Relaxed surfaces of NbO2Br (Pnma)

Miller indices refer to the conventional cell with roughly a = 19.3 Å, b = 3.7 Å, c = 3.9 Å. A slab's termination, or an adsorbate's site, needn't be the most stable one. Unless it was free, the lattice is the bulk crystal's, which may come from another functional.

A (100) slab (4 Br, 4 Nb and 8 O atoms), relaxed in r2SCAN+rVV10:
16
Lattice="3.678 0 0 0 3.8831 0 0 0 31.4293" pbc="T T F"
Br 0.92 0.018 7.381
O 2.759 1.949 9.288
Nb 2.759 3.74 9.441
O 0.92 0.06 10.211
O 2.759 3.824 11.517
Nb 0.92 0.145 12.287
O 0.92 1.935 12.444
Br 2.759 3.861 14.345
Br 0.92 1.92 17.085
O 2.759 3.876 18.985
Nb 2.759 2.087 19.142
O 0.92 1.882 19.912
O 2.759 2.001 21.219
Nb 0.92 1.798 21.989
O 0.92 0.008 22.142
Br 2.759 1.96 24.048

A (100) slab (8 Br, 8 Nb and 16 O atoms), relaxed in r2SCAN+rVV10 with the first 16 atoms held:
32
Lattice="3.678 0 0 0 3.8831 0 0 0 50.8089" pbc="T T F"
Br 0.92 1.92 17.08
O 2.759 3.876 18.982
Nb 2.759 2.087 19.137
O 0.92 1.882 19.906
O 2.759 2.001 21.213
Nb 0.92 1.796 21.982
O 0.92 0.007 22.137
Br 2.759 1.963 24.039
Br 0.92 0.022 26.77
O 2.759 1.948 28.672
Nb 2.759 3.738 28.826
O 0.92 0.06 29.596
O 2.759 3.824 30.903
Nb 0.92 0.145 31.672
O 0.92 1.935 31.826
Br 2.759 3.861 33.729
Br 0.92 0.018 7.381
O 2.759 1.949 9.288
Nb 2.759 3.74 9.441
O 0.92 0.06 10.211
O 2.759 3.824 11.517
Nb 0.92 0.145 12.287
O 0.92 1.935 12.444
Br 2.759 3.861 14.345
Br 0.92 1.92 36.464
O 2.759 3.876 38.365
Nb 2.759 2.087 38.522
O 0.92 1.882 39.292
O 2.759 2.001 40.598
Nb 0.92 1.798 41.368
O 0.92 0.008 41.521
Br 2.759 1.96 43.428
